Relaxed point defects in Pr2SiTeO4 (Pbcm)

Each is one defect in a periodic cell, named by the atoms that it adds and removes. Nearby atoms may have rearranged, and its site needn't be the most stable one. Unless it was free, the lattice is the bulk crystal's, which may come from another functional.

One O vacancy (O31Pr16Si8Te8, charge +2), loosely relaxed in r2SCAN:
63
Lattice="6.3727 -7.2951 0 -6.3727 -7.2951 0 0 0 -11.3019" pbc="T T T"
Si 0.658 -1.854 -11.296
Pr -2.562 -9.395 -11.231
Pr 2.424 -5.609 -11.216
Pr -4.046 -5.364 -11.195
O 4.661 -6.773 -10.897
O 1.571 -3.16 -10.874
O 1.659 -10.334 -10.833
O 0.045 -5.698 -10.218
O -0.385 -8.886 -10.065
O 0.204 -12.571 -10.009
O -0.354 -1.693 -10.001
Te -3.735 -7.767 -8.614
Te -2.61 -11.476 -8.473
Pr 0.693 -10.619 -8.469
Te 2.54 -7.844 -8.502
Pr 5.627 -6.987 -8.496
Te -2.563 -4.228 -8.462
Pr -0.682 -7.024 -8.376
Pr 0.658 -3.312 -8.443
O 0.3 -12.608 -6.965
O -0.241 -1.586 -6.96
O -0.282 -8.963 -6.939
O 0.28 -5.338 -6.916
O 1.714 -10.361 -6.074
O 4.661 -6.708 -6.08
O 1.694 -3.021 -6.082
O -1.731 -6.737 -5.89
Si -0.715 -12.773 -5.669
Pr -2.449 -9.179 -5.746
Pr 3.921 -9.083 -5.659
Pr -3.907 -5.43 -5.713
Si 0.779 -1.728 -5.665
Si 0.74 -9.124 -5.646
Si -0.718 -5.487 -5.604
Pr 2.479 -5.469 -5.648
O -1.693 -11.524 -5.275
O 1.729 -7.882 -5.252
O -4.568 -7.808 -5.261
O -1.665 -4.212 -5.225
O 0.309 -12.934 -4.383
O -0.288 -9.262 -4.37
O -0.258 -1.864 -4.388
O 0.317 -5.64 -4.334
Pr -0.598 -3.807 -2.954
Pr -0.735 -11.239 -2.86
Te -3.724 -10.188 -2.894
Pr 0.826 -7.645 -2.858
Te 2.584 -10.534 -2.848
Pr -5.654 -7.54 -2.768
Te 3.827 -6.75 -2.83
Te -2.152 -6.858 -1.964
O 0.536 -5.331 -1.424
O 0.278 -12.901 -1.267
O -0.278 -9.424 -1.313
O -0.333 -1.964 -1.316
O 1.639 -7.891 -0.469
O -1.815 -11.607 -0.428
O -4.737 -7.908 -0.38
Si -0.683 -5.39 -0.334
O -1.704 -4.151 -0.344
Si -0.786 -12.796 -0.011
Si 0.664 -9.127 -0.018
Pr 3.878 -9.123 -0.035

One O vacancy (O31Pr16Si8Te8, charge +1, atomic moments summing to 0.5 μB), relaxed in r2SCAN:
63
Lattice="6.3727 -7.2951 0 -6.3727 -7.2951 0 0 0 -11.3019" pbc="T T T"
Pr 2.456 -5.525 -11.28
O 1.636 -10.343 -10.869
O 4.668 -6.745 -10.904
O 1.644 -3.12 -10.918
O 0.269 -12.609 -10.02
O -0.365 -8.866 -10.047
O 0.262 -5.39 -10.003
O -0.311 -1.685 -10.01
Te -3.728 -7.822 -8.6
Te -2.574 -11.508 -8.488
Pr 0.706 -10.645 -8.48
Te 2.576 -7.879 -8.483
Pr 5.66 -7 -8.484
Te -2.567 -4.269 -8.499
Pr 0.71 -3.342 -8.476
Pr -0.659 -7.008 -8.373
O 0.318 -12.616 -6.95
O -0.267 -1.644 -6.959
O -0.283 -8.975 -6.934
O 0.302 -5.306 -6.91
O 4.681 -6.713 -6.064
O 1.719 -3.047 -6.083
O 1.72 -10.364 -6.049
O -1.691 -6.721 -5.987
Si -0.705 -12.769 -5.663
Pr -2.456 -9.138 -5.677
Si 0.75 -1.797 -5.666
Si 0.738 -9.126 -5.639
Pr 3.916 -9.083 -5.626
Si -0.715 -5.462 -5.617
Pr 2.485 -5.452 -5.625
Pr -3.894 -5.447 -5.641
O -1.68 -11.519 -5.263
O -4.624 -7.853 -5.277
O 1.7 -7.865 -5.248
O -1.698 -4.217 -5.227
O 0.311 -12.927 -4.369
O -0.296 -9.273 -4.362
O -0.272 -1.953 -4.38
O 0.308 -5.61 -4.335
Te 2.572 -3.078 -2.866
Pr -0.721 -11.246 -2.845
Te 2.566 -10.403 -2.812
Pr -5.646 -7.597 -2.819
Pr 0.721 -7.595 -2.832
Te 3.804 -6.752 -2.83
Pr -0.699 -3.917 -2.834
Te -2.505 -6.742 -2.629
O 0.286 -12.917 -1.29
O -0.326 -9.293 -1.298
O 0.328 -5.565 -1.288
O -0.325 -1.979 -1.298
O -1.738 -11.556 -0.418
O -4.69 -7.902 -0.414
O 1.67 -7.867 -0.425
O -1.715 -4.201 -0.376
Si -0.745 -12.786 -0.008
Pr -2.527 -9.276 -0.013
Si 0.676 -9.094 -0.008
Pr 3.882 -9.112 -0.001
Pr -3.976 -5.41 -0.004
Si -0.721 -5.435 -0.022
Si 0.694 -1.841 -0.008

One Te vacancy (O32Pr16Si8Te7, charge +2), loosely relaxed in r2SCAN:
63
Lattice="6.3727 -7.2951 0 -6.3727 -7.2951 0 0 0 -11.3019" pbc="T T T"
Si -0.752 -12.802 -11.294
Si 0.75 -9.074 -11.224
O 1.68 -10.361 -10.856
O 4.635 -6.754 -10.876
O -1.751 -6.687 -10.872
O 1.731 -3.061 -10.907
O 0.279 -12.665 -10.001
O 0.276 -5.33 -10.012
O -0.283 -1.679 -10.03
O -0.259 -8.911 -9.923
Pr 0.574 -10.74 -8.483
Te -3.764 -7.855 -8.483
Pr 5.729 -7.089 -8.483
Pr -0.824 -6.953 -8.485
Te 3.613 -4.615 -8.486
Te -2.624 -3.795 -8.484
Pr 0.727 -3.375 -8.484
O 0.278 -12.666 -6.965
O -0.262 -8.911 -7.045
O 0.275 -5.329 -6.957
O -0.281 -1.678 -6.935
O 1.679 -10.364 -6.11
O 4.632 -6.757 -6.091
O -1.75 -6.686 -6.093
O 1.733 -3.06 -6.058
Si -0.754 -12.803 -5.675
Si 0.748 -9.076 -5.745
Si -0.738 -5.473 -5.663
Si 0.744 -1.826 -5.65
Pr -2.464 -9.06 -5.602
Pr 3.937 -9.124 -5.559
Pr -3.927 -5.442 -5.643
O 1.783 -7.835 -5.494
Pr 2.456 -5.389 -5.537
O -1.687 -11.516 -5.286
O -4.662 -7.866 -5.248
O -1.704 -4.225 -5.237
O 0.269 -12.942 -4.381
O -0.252 -9.196 -4.434
O 0.273 -5.667 -4.371
O -0.273 -1.995 -4.357
Pr -0.693 -11.251 -2.832
Te 2.548 -10.379 -2.833
Pr -5.651 -7.602 -2.832
Pr 0.702 -7.596 -2.832
Te -2.573 -6.758 -2.831
Te 3.798 -6.782 -2.833
Pr -0.714 -3.972 -2.831
Te 2.588 -3.115 -2.831
O 0.271 -12.939 -1.285
O 0.272 -5.666 -1.294
O -0.274 -1.994 -1.307
O -0.251 -9.197 -1.232
O -1.686 -11.515 -0.381
O -4.664 -7.867 -0.416
O -1.704 -4.224 -0.429
O 1.783 -7.834 -0.178
Pr -2.463 -9.059 -0.064
Pr 3.937 -9.122 -0.107
Pr 2.455 -5.386 -0.134
Si -0.74 -5.473 -0.001
Pr -3.928 -5.444 -0.021
Si 0.741 -1.827 -0.013

One Te vacancy (O32Pr16Si8Te7, charge +1, atomic moments summing to 0.4 μB), relaxed in r2SCAN:
63
Lattice="6.3727 -7.2951 0 -6.3727 -7.2951 0 0 0 -11.3019" pbc="T T T"
Si -0.744 -12.784 -11.298
Si 0.744 -9.079 -11.239
O -1.722 -6.71 -10.897
O 4.632 -6.728 -10.891
O 1.713 -3.065 -10.913
O 1.697 -10.345 -10.841
O 0.278 -12.642 -10.01
O 0.298 -5.342 -10.02
O -0.289 -1.68 -10.022
O -0.265 -8.921 -9.941
Pr 0.632 -10.719 -8.484
Te -3.792 -7.864 -8.484
Pr 5.628 -7.066 -8.483
Pr -0.796 -6.97 -8.484
Te 3.68 -4.443 -8.484
Te -2.588 -4.066 -8.484
Pr 0.722 -3.368 -8.484
O 0.278 -12.642 -6.957
O -0.266 -8.923 -7.025
O 0.298 -5.341 -6.947
O -0.288 -1.679 -6.946
O 1.697 -10.347 -6.125
O -1.723 -6.711 -6.07
O 4.633 -6.729 -6.073
O 1.715 -3.065 -6.053
Si -0.744 -12.784 -5.668
Si 0.744 -9.081 -5.726
Pr 3.921 -9.12 -5.666
Pr -3.918 -5.461 -5.655
Si -0.727 -5.479 -5.659
Si 0.73 -1.825 -5.654
Pr -2.466 -9.082 -5.631
Pr 2.466 -5.407 -5.562
O 1.755 -7.835 -5.425
O -1.688 -11.507 -5.269
O -4.669 -7.87 -5.253
O -1.701 -4.23 -5.253
O 0.277 -12.933 -4.376
O -0.26 -9.22 -4.421
O 0.282 -5.647 -4.361
O -0.294 -1.983 -4.369
Pr -0.694 -11.247 -2.832
Te 2.55 -10.367 -2.832
Pr -5.668 -7.598 -2.832
Pr 0.717 -7.593 -2.834
Te 3.785 -6.752 -2.832
Te -2.574 -6.747 -2.832
Pr -0.741 -3.95 -2.833
Te 2.577 -3.104 -2.833
O 0.276 -12.933 -1.289
O 0.282 -5.647 -1.306
O -0.296 -1.983 -1.297
O -0.259 -9.218 -1.243
O -1.686 -11.506 -0.398
O -4.671 -7.87 -0.415
O -1.698 -4.229 -0.414
O 1.756 -7.834 -0.238
Pr 2.464 -5.404 -0.106
Pr -2.464 -9.08 -0.037
Pr 3.921 -9.119 -0.001
Pr -3.919 -5.46 -0.012
Si -0.726 -5.478 -0.007
Si 0.728 -1.824 -0.012

One Pr vacancy (O32Pr15Si8Te8, charge -3), loosely relaxed in r2SCAN:
63
Lattice="6.3727 -7.2951 0 -6.3727 -7.2951 0 0 0 -11.3019" pbc="T T T"
Pr 3.905 -9.164 -11.256
Si -0.733 -5.505 -11.287
Pr 2.428 -5.49 -11.262
Si 0.73 -1.829 -11.3
Pr -2.42 -9.077 -11.171
Pr -3.881 -5.516 -11.242
O -1.745 -6.745 -11.062
O 1.758 -10.388 -10.982
O 4.697 -6.725 -10.906
O 1.747 -3.038 -10.908
O -0.296 -9.137 -10.096
O 0.332 -5.233 -10.099
O 0.28 -12.579 -10.01
O -0.311 -1.715 -10.022
Te -2.582 -11.509 -8.48
Pr 0.714 -10.543 -8.48
Te -3.833 -7.761 -8.481
Te 2.588 -7.806 -8.479
Pr 5.693 -7.017 -8.479
Te -2.614 -4.183 -8.483
Pr 0.636 -3.466 -8.481
O 0.279 -12.579 -6.95
O -0.295 -9.138 -6.861
O 0.334 -5.232 -6.861
O -0.31 -1.715 -6.938
O 4.696 -6.726 -6.052
O 1.748 -3.038 -6.051
O 1.76 -10.39 -5.972
O -1.743 -6.746 -5.897
Pr -2.422 -9.078 -5.789
Si -0.728 -12.751 -5.658
Pr 3.905 -9.166 -5.702
Pr -3.879 -5.518 -5.722
Si -0.73 -5.505 -5.673
Pr 2.429 -5.49 -5.698
Si 0.73 -1.83 -5.66
Si 0.737 -9.163 -5.61
O -1.72 -11.517 -5.264
O -4.719 -7.841 -5.265
O -1.705 -4.235 -5.258
O 1.692 -7.884 -5.249
O 0.287 -12.893 -4.363
O -0.287 -1.99 -4.365
O -0.278 -9.285 -4.308
O 0.278 -5.639 -4.338
Pr -0.749 -11.226 -2.828
Te 2.621 -10.292 -2.828
Pr -5.663 -7.574 -2.828
Pr 0.703 -7.573 -2.829
Te -2.646 -6.652 -2.829
Te 3.772 -6.679 -2.827
Pr -0.729 -3.961 -2.828
Te 2.586 -3.005 -2.828
O 0.289 -12.892 -1.295
O -0.279 -9.283 -1.349
O 0.276 -5.638 -1.319
O -0.289 -1.989 -1.292
O -1.718 -11.518 -0.396
O 1.689 -7.882 -0.409
O -4.719 -7.841 -0.395
O -1.705 -4.234 -0.402
Si -0.726 -12.751 0.001
Si 0.735 -9.162 -0.046

One Pr vacancy (O32Pr15Si8Te8, charge -2, atomic moments summing to 0.6 μB), loosely relaxed in r2SCAN:
63
Lattice="6.3727 -7.2951 0 -6.3727 -7.2951 0 0 0 -11.3019" pbc="T T T"
Si -0.735 -5.478 -11.291
Pr -2.413 -9.02 -11.224
O -1.757 -6.704 -11.052
O 1.76 -10.385 -10.999
O 4.664 -6.724 -10.925
O 1.786 -3.005 -10.9
O -0.315 -9.145 -10.097
O 0.339 -5.197 -10.112
O 0.266 -12.597 -10.023
O -0.3 -1.713 -10.033
Pr 0.585 -10.612 -8.481
Te 2.771 -8.18 -8.479
Te -3.796 -7.697 -8.48
Pr 5.722 -7.052 -8.48
Te 3.713 -4.381 -8.48
Te -2.663 -4.185 -8.481
Pr 0.665 -3.462 -8.48
O 0.265 -12.597 -6.937
O -0.314 -9.148 -6.861
O -0.299 -1.712 -6.926
O 0.34 -5.198 -6.848
O 1.787 -3.006 -6.056
O 1.762 -10.388 -5.957
O 4.662 -6.724 -6.032
O -1.755 -6.705 -5.907
Pr -2.413 -9.021 -5.736
Pr -3.895 -5.47 -5.66
Si -0.733 -5.478 -5.668
Si 0.747 -1.817 -5.657
Si -0.744 -12.76 -5.648
Si 0.736 -9.162 -5.621
Pr 3.917 -9.103 -5.577
Pr 2.423 -5.406 -5.594
O 1.681 -7.868 -5.271
O -4.708 -7.828 -5.252
O -1.719 -11.512 -5.249
O -1.703 -4.209 -5.242
O 0.274 -12.905 -4.353
O -0.26 -1.991 -4.353
O -0.277 -9.275 -4.31
O 0.268 -5.632 -4.329
Pr -0.741 -11.226 -2.829
Te 2.583 -10.355 -2.826
Pr -5.642 -7.584 -2.829
Pr 0.69 -7.582 -2.829
Te 3.8 -6.754 -2.827
Te -2.631 -6.709 -2.829
Pr -0.727 -3.969 -2.828
Te 2.577 -3.082 -2.828
O 0.273 -12.903 -1.305
O -0.279 -9.273 -1.347
O 0.267 -5.632 -1.328
O -0.261 -1.99 -1.304
O -1.719 -11.512 -0.41
O 1.68 -7.867 -0.389
O -4.71 -7.826 -0.407
O -1.702 -4.208 -0.418
Pr 3.917 -9.099 -0.08
Pr 2.421 -5.405 -0.064
Si -0.744 -12.76 -0.009
Si 0.734 -9.159 -0.036
Pr -3.897 -5.467 -0.002
Si 0.746 -1.817 0

One Si vacancy (O32Pr16Si7Te8, charge -4), relaxed in r2SCAN:
63
Lattice="6.3727 -7.2951 0 -6.3727 -7.2951 0 0 0 -11.3019" pbc="T T T"
Pr -2.502 -9.091 -11.262
Pr 2.255 -5.471 -11.301
Si 0.703 -1.798 -11.279
O 1.687 -10.369 -10.915
O 4.723 -6.72 -10.89
O 1.674 -3.049 -10.904
O -1.945 -6.954 -10.756
O 0.315 -12.603 -9.996
O -0.288 -9.02 -10.021
O -0.316 -1.677 -9.994
O 0.655 -5.36 -9.695
Pr -0.702 -6.896 -8.781
Pr 0.734 -10.64 -8.505
Pr 5.671 -7.008 -8.501
Te -2.564 -4.221 -8.471
Pr 0.722 -3.41 -8.503
Te -2.529 -11.465 -8.434
Te -3.886 -7.877 -8.362
Te 2.638 -7.913 -8.438
O -0.29 -8.944 -6.992
O 0.295 -12.603 -6.935
O 0.268 -5.3 -6.918
O -0.334 -1.7 -6.879
O 1.68 -10.352 -6.089
O 4.675 -6.714 -6.066
O -1.751 -6.717 -6.018
O 1.693 -3.096 -6.011
Si -0.728 -12.766 -5.652
Pr -2.462 -9.114 -5.72
Si 0.706 -9.094 -5.689
Pr -3.902 -5.477 -5.659
Si -0.761 -5.47 -5.652
Pr 2.422 -5.476 -5.659
Pr 3.912 -9.126 -5.586
Si 0.707 -1.855 -5.611
O 1.686 -7.849 -5.289
O -1.757 -4.228 -5.284
O -1.705 -11.528 -5.239
O -4.698 -7.889 -5.21
O 0.297 -12.924 -4.37
O -0.335 -9.253 -4.422
O 0.27 -5.635 -4.388
O -0.289 -2.01 -4.309
Te 2.482 -10.351 -2.935
Te 3.841 -6.784 -2.872
Te 2.641 -3.024 -2.86
Pr -0.709 -11.238 -2.803
Pr -5.641 -7.595 -2.799
Pr 0.715 -7.523 -2.801
Te -2.565 -6.724 -2.832
Pr -0.702 -4.052 -2.527
O 0.659 -5.577 -1.606
O 0.315 -12.926 -1.309
O -0.317 -9.27 -1.31
O -0.287 -1.928 -1.283
O -1.954 -3.985 -0.552
O -1.655 -11.519 -0.414
O -4.69 -7.866 -0.39
O 1.668 -7.89 -0.398
Si -0.684 -12.766 -0.001
Si 0.702 -9.146 -0.026
Pr 3.87 -9.142 -0.044
Pr -3.608 -5.473 0

One interstitial O atom (O33Pr16Si8Te8, charge -2), loosely relaxed in r2SCAN:
65
Lattice="6.3727 -7.2951 0 -6.3727 -7.2951 0 0 0 -11.3019" pbc="T T T"
Si -0.681 -12.967 -11.286
Pr 3.902 -9.179 -11.261
Pr -2.461 -9.294 -11.249
Pr -3.991 -5.727 -11.193
Si 0.711 -1.511 -11.198
O 1.732 -10.346 -10.906
O -1.68 -6.749 -10.913
O 4.447 -6.714 -10.881
O 1.645 -2.891 -10.788
O -5.933 -7.161 -10.707
O 0.111 -12.308 -9.973
O -0.279 -8.964 -10.001
O 0.291 -5.323 -10.033
O -0.477 -1.893 -9.934
Pr 5.685 -7.02 -8.581
Te -2.617 -11.528 -8.477
Pr 0.711 -10.63 -8.48
Pr -0.697 -6.998 -8.482
Te -2.618 -4.276 -8.476
Pr 0.678 -3.35 -8.52
Te -3.745 -7.882 -8.439
Te 2.563 -7.874 -8.431
O 0.302 -12.627 -6.951
O -0.319 -8.963 -6.92
O 0.305 -5.314 -6.94
O -0.306 -1.653 -6.93
O -1.685 -6.696 -6.056
O 1.695 -10.35 -6.029
O 4.654 -6.703 -6.03
O 1.705 -3.057 -6.043
Si -0.719 -12.765 -5.667
Si 0.721 -1.816 -5.659
Pr -2.467 -9.096 -5.616
Si 0.709 -9.111 -5.636
Pr 3.902 -9.057 -5.614
Pr -3.899 -5.432 -5.65
Si -0.717 -5.441 -5.65
Pr 2.472 -5.427 -5.627
O -1.678 -11.499 -5.28
O -4.665 -7.867 -5.259
O -1.687 -4.18 -5.282
O 1.658 -7.845 -5.242
O 0.302 -12.918 -4.375
O 0.299 -5.58 -4.356
O -0.28 -1.967 -4.355
O -0.306 -9.271 -4.345
Te 3.793 -6.779 -2.872
Te -2.533 -6.661 -2.907
Te 2.566 -3.176 -2.862
Pr -0.717 -11.295 -2.785
Te 2.573 -10.359 -2.85
Pr -5.575 -7.616 -2.829
Pr 0.7 -7.59 -2.816
Pr -0.706 -3.894 -2.784
O 0.316 -12.935 -1.348
O -0.3 -9.311 -1.281
O 0.287 -5.619 -1.31
O -0.283 -1.821 -1.235
O -4.3 -8.074 -0.73
O -1.702 -11.674 -0.494
O 1.662 -7.854 -0.413
O -1.703 -4.238 -0.431
Si 0.729 -9.128 0
Si -0.738 -5.48 -0.017
Pr 2.468 -5.454 -0.042

One interstitial O atom (O33Pr16Si8Te8, charge -1, atomic moments summing to 0.6 μB), loosely relaxed in r2SCAN:
65
Lattice="6.3727 -7.2951 0 -6.3727 -7.2951 0 0 0 -11.3019" pbc="T T T"
Si -0.668 -12.975 -11.294
Pr -2.461 -9.328 -11.229
Pr 3.912 -9.203 -11.179
Pr -3.986 -5.74 -11.166
Si 0.725 -1.512 -11.201
O 1.725 -10.348 -10.931
O -1.684 -6.739 -10.906
O 4.463 -6.721 -10.873
O 1.651 -2.891 -10.781
O -5.915 -7.156 -10.721
O 0.113 -12.305 -9.976
O -0.287 -8.972 -10.005
O 0.284 -5.316 -10.019
O -0.449 -1.881 -9.92
Pr 5.703 -7.013 -8.591
Te -2.602 -11.502 -8.463
Pr 0.696 -10.631 -8.484
Pr -0.698 -7.002 -8.485
Te -2.608 -4.232 -8.477
Pr 0.69 -3.352 -8.518
Te -3.753 -7.856 -8.435
Te 2.549 -7.831 -8.435
O 0.29 -12.645 -6.951
O -0.314 -8.988 -6.919
O 0.285 -5.327 -6.944
O -0.274 -1.66 -6.939
O 1.689 -10.381 -5.992
O -1.688 -6.724 -6.041
O 4.657 -6.741 -6.016
O 1.703 -3.091 -6.039
Si -0.722 -12.796 -5.657
Pr -2.463 -9.191 -5.684
Pr 3.92 -9.139 -5.744
Pr -3.905 -5.523 -5.748
Pr 2.451 -5.503 -5.68
Si 0.737 -1.835 -5.655
Si 0.709 -9.127 -5.626
Si -0.737 -5.449 -5.65
O -1.69 -11.541 -5.258
O 1.646 -7.851 -5.253
O -1.715 -4.188 -5.308
O -4.621 -7.909 -5.245
O 0.307 -12.933 -4.368
O 0.281 -5.572 -4.357
O -0.273 -1.962 -4.359
O -0.32 -9.279 -4.337
Te 3.68 -6.794 -2.852
Te -2.62 -6.451 -2.879
Pr -0.682 -11.27 -2.782
Te 2.741 -10.02 -2.838
Pr -5.553 -7.608 -2.831
Pr 0.578 -7.525 -2.814
Pr -0.666 -3.843 -2.766
Te 2.6 -3.259 -2.841
O 0.325 -12.93 -1.365
O -0.307 -9.309 -1.293
O 0.275 -5.596 -1.297
O -0.273 -1.813 -1.234
O -4.283 -8.092 -0.748
O -1.695 -11.695 -0.504
O 1.633 -7.83 -0.4
O -1.706 -4.212 -0.409
Si 0.724 -9.121 -0.006
Si -0.749 -5.461 -0.003
Pr 2.458 -5.482 -0.005

One interstitial Te atom (O32Pr16Si8Te9, charge -2), loosely relaxed in r2SCAN:
65
Lattice="6.3727 -7.2951 0 -6.3727 -7.2951 0 0 0 -11.3019" pbc="T T T"
Pr -3.999 -5.427 -11.249
O 1.702 -10.355 -11.032
O -1.776 -6.68 -10.985
O 4.568 -6.659 -10.995
O 1.7 -2.961 -10.949
O 0.205 -5.206 -10.155
O -0.151 -8.789 -10.119
O -0.356 -1.606 -10.116
O 0.1 -12.478 -10.044
Pr 0.708 -10.679 -8.504
Te -2.303 -9.965 -8.505
Te 2.825 -8.545 -8.522
Te -4.191 -7.29 -8.517
Pr -0.602 -7.001 -8.505
Pr 5.532 -6.978 -8.51
Te 2.761 -5.454 -8.5
Te -2.427 -4.355 -8.501
Pr 0.733 -3.209 -8.509
O 0.102 -12.486 -6.969
O -0.145 -8.794 -6.898
O 0.205 -5.207 -6.856
O -0.347 -1.605 -6.91
O 1.702 -2.966 -6.065
O 1.706 -10.36 -5.994
O -1.77 -6.692 -6.028
O 4.575 -6.672 -6.017
Pr -3.996 -5.44 -5.776
Si -0.849 -12.694 -5.662
Si 0.696 -1.755 -5.656
Si 0.781 -9.072 -5.617
Pr 3.902 -9.06 -5.593
Pr -2.454 -8.972 -5.629
Si -0.83 -5.424 -5.635
Pr 2.346 -5.321 -5.494
O -1.811 -11.435 -5.267
O -4.736 -7.788 -5.232
O 1.743 -7.817 -5.207
O -1.807 -4.188 -5.209
O 0.205 -12.838 -4.395
O -0.291 -9.228 -4.359
O -0.307 -1.945 -4.355
O 0.178 -5.596 -4.323
Pr -0.766 -11.176 -2.855
Te 2.516 -10.315 -2.86
Pr -5.699 -7.51 -2.859
Pr 0.685 -7.544 -2.856
Te -2.653 -6.678 -2.858
Te 3.785 -6.693 -2.853
Pr -0.823 -3.903 -2.857
Te 2.516 -3.028 -2.858
O -0.297 -9.222 -1.356
O 0.178 -5.591 -1.387
O -0.305 -1.944 -1.368
O 0.203 -12.832 -1.314
O -4.74 -7.784 -0.489
O 1.734 -7.811 -0.514
O -1.805 -4.181 -0.504
O -1.812 -11.425 -0.447
Pr 2.346 -5.313 -0.213
Si 0.775 -9.068 -0.098
Pr -2.458 -8.961 -0.078
Pr 3.899 -9.042 -0.141
Si -0.83 -5.417 -0.076
Si 0.693 -1.752 -0.062
Si -0.851 -12.683 -0.048

One interstitial Te atom (O32Pr16Si8Te9, charge -1, atomic moments summing to 0.6 μB), loosely relaxed in r2SCAN:
65
Lattice="6.3727 -7.2951 0 -6.3727 -7.2951 0 0 0 -11.3019" pbc="T T T"
Pr -4.003 -5.404 -11.271
O 1.687 -10.336 -10.999
O -1.794 -6.673 -10.97
O 4.594 -6.686 -10.995
O 1.695 -2.997 -10.949
O -0.178 -8.774 -10.096
O 0.211 -5.258 -10.114
O -0.325 -1.626 -10.084
O 0.106 -12.475 -10.037
Pr 0.674 -10.631 -8.505
Te -2.357 -9.979 -8.507
Te 2.728 -8.369 -8.514
Te -4.106 -7.25 -8.513
Pr -0.791 -6.979 -8.507
Pr 5.619 -7.001 -8.508
Te 2.954 -5.383 -8.502
Te -2.49 -4.197 -8.51
Pr 0.703 -3.277 -8.509
O 0.108 -12.478 -6.977
O -0.178 -8.777 -6.92
O 0.209 -5.257 -6.904
O -0.322 -1.624 -6.936
O 1.696 -3 -6.068
O 1.69 -10.337 -6.019
O -1.794 -6.675 -6.049
O 4.597 -6.691 -6.017
Si -0.841 -12.7 -5.67
Pr -4.001 -5.407 -5.748
Si -0.82 -5.429 -5.657
Si 0.703 -1.773 -5.664
Si 0.761 -9.054 -5.638
Pr 3.901 -9.061 -5.607
Pr -2.462 -8.979 -5.59
Pr 2.36 -5.341 -5.475
O -1.811 -11.448 -5.271
O -4.723 -7.807 -5.246
O 1.734 -7.812 -5.212
O -1.787 -4.184 -5.234
O 0.215 -12.842 -4.401
O -0.299 -9.224 -4.37
O -0.307 -1.949 -4.366
O 0.184 -5.599 -4.344
Pr -0.752 -11.189 -2.857
Te 2.515 -10.328 -2.858
Pr 0.685 -7.558 -2.858
Pr -5.703 -7.521 -2.858
Te -2.648 -6.69 -2.86
Te 3.791 -6.707 -2.854
Pr -0.823 -3.907 -2.858
Te 2.515 -3.05 -2.858
O 0.186 -5.598 -1.371
O -0.307 -1.947 -1.351
O 0.214 -12.84 -1.311
O -0.301 -9.221 -1.344
O -4.725 -7.805 -0.473
O 1.732 -7.812 -0.507
O -1.784 -4.182 -0.484
O -1.813 -11.445 -0.445
Pr 2.361 -5.339 -0.234
Si 0.759 -9.052 -0.076
Pr 3.9 -9.057 -0.109
Pr -2.465 -8.976 -0.121
Si -0.819 -5.427 -0.06
Si 0.702 -1.772 -0.053
Si -0.843 -12.696 -0.042

One interstitial Pr atom (O32Pr17Si8Te8, charge +3), loosely relaxed in r2SCAN:
65
Lattice="6.3727 -7.2951 0 -6.3727 -7.2951 0 0 0 -11.3019" pbc="T T T"
Si -0.741 -12.778 -11.285
O -4.579 -7.686 -11.273
Si 0.795 -1.694 -11.189
O 1.706 -10.359 -10.995
O -1.74 -6.627 -10.976
O 4.591 -6.702 -10.947
O 1.71 -3.007 -10.921
O -0.268 -8.913 -10.112
O 0.271 -12.722 -9.971
O 0.282 -5.287 -10.036
O -0.201 -1.531 -9.88
Pr 0.375 -10.675 -8.482
Te -2.86 -9.001 -8.481
Te 2.44 -8.353 -8.48
Pr 5.012 -7.16 -8.48
Pr -0.583 -6.996 -8.478
Pr -4.775 -6.879 -8.469
Te 3.391 -4.751 -8.478
Te -2.839 -4.564 -8.477
Pr 0.624 -3.417 -8.479
O -0.203 -1.531 -7.08
O 0.271 -12.714 -6.985
O 0.282 -5.287 -6.922
O -0.265 -8.917 -6.847
O 1.712 -10.358 -5.959
O 4.593 -6.701 -6.011
O -1.739 -6.628 -5.979
O 1.71 -3.006 -6.038
Si 0.797 -1.691 -5.772
Si -0.74 -12.777 -5.67
O -4.575 -7.682 -5.706
Si 0.765 -9.09 -5.592
Si -0.728 -5.404 -5.631
Pr 3.912 -8.98 -5.474
Pr 2.446 -5.318 -5.505
Pr -2.382 -8.948 -5.446
Pr -3.867 -5.234 -5.376
O -1.654 -11.469 -5.318
O 1.729 -7.823 -5.209
O -1.636 -4.091 -5.245
O 0.275 -12.922 -4.367
O -0.183 -1.766 -4.444
O -0.24 -9.237 -4.283
O 0.278 -5.558 -4.325
Pr -0.706 -11.218 -2.828
Te 2.608 -10.368 -2.827
Pr -5.7 -7.512 -2.823
Pr 0.746 -7.534 -2.829
Te -2.581 -6.746 -2.829
Te 3.827 -6.722 -2.828
Pr -0.626 -3.861 -2.828
Te 2.566 -3.036 -2.829
O -0.241 -9.237 -1.374
O 0.274 -12.918 -1.286
O 0.276 -5.558 -1.33
O -0.188 -1.772 -1.213
O 1.727 -7.823 -0.448
O -1.639 -4.091 -0.408
O -1.654 -11.468 -0.334
Pr -3.87 -5.236 -0.275
Pr 3.911 -8.98 -0.184
Pr -2.384 -8.944 -0.213
Si 0.762 -9.089 -0.064
Pr 2.444 -5.318 -0.15
Si -0.73 -5.404 -0.023
